Computed properties of CsSrSbBr6 (P312)

The starting structure is a guess, made by putting other elements into a known structure and scaling its cell.

Method
Structure relaxed by r2SCAN in the program VASP. Relaxed separately: the hybrid HSE06 (VASP), PBEsol (VASP) and the machine-learned potential PET-MAD-S 1.6.

Computing times, on virtual CPUs of a shared Intel Xeon server
Method | k-points | One run
r2SCAN (VASP) | 4×4×3 | not given
r2SCAN (GPAW) | 4×4×3 | 5.7 min on 2 CPUs
PBEsol (VASP) | 4×4×3 | not given
HSE06 (VASP) | 2×2×2 | not given
HSE12 (VASP) | 2×2×2 | not given
PET-MAD-S 1.6 | n/a | under 1 s on 1 CPU
One run is the wall time to compute the 9-atom cell from scratch, at fixed geometry with those k-points, plus any analysis of its bands, orbitals and charges, which differs between methods. Semilocal runs correct the energies, forces and stresses of HSE06 (VASP) for a coarse k-mesh, and a single run's time leaves them out.

Spin-orbit coupling is left out of the properties listed below, though the crystal holds Sb. The formation energy's elemental references include the Br2 molecule. The HSE06 k-mesh is coarse, which can put its gap about 0.05 eV off.

Structure
data_CsSrSbBr6
_symmetry_space_group_name_H-M 'P312'
_symmetry_Int_Tables_number 149
_cell_length_a 7.65
_cell_length_b 7.65
_cell_length_c 7.896
_cell_angle_alpha 90
_cell_angle_beta 90
_cell_angle_gamma 120
loop_
_atom_site_label
_atom_site_fract_x
_atom_site_fract_y
_atom_site_fract_z
Br1 0.6412 0.0229 0.2899
Sr1 0.3333 0.6667 0.5
Sb1 0.6667 0.3333 0.5
Cs1 0 0 0

Cs has 6 Br at 3.64 Å; Sr has 6 Br at 3.05 Å; Sb has 6 Br at 2.82 Å.

Properties
Property | r2SCAN | HSE06 | PBEsol | PET-MAD-S 1.6
Band gap (eV) | 3.43 | 3.92 | 3.10 | n/a
Formation energy (eV/atom) | −1.691 | −1.570 | −1.539 | −1.700
Volume per atom (Å³) | 44.46 | 45.21 | 43.05 | 44.73
Bulk modulus (GPa) | n/a | n/a | 10 | 11
Harmonic-mean electron mass (m_e) | 1.198 | n/a | 1.068 | n/a
Long-wavelength refractive index | n/a | n/a | 1.79 | n/a
Shear modulus (GPa) | n/a | n/a | 3 | 3
Debye temperature from elasticity (K) | n/a | n/a | 92 | 92

In r2SCAN the gap is nearly direct; the valence edge is mainly Br p and Sb s; the conduction edge is mainly Sb p and Br p.

Stability
At 0 K, PBEsol finds a vibration that is very soft or unstable.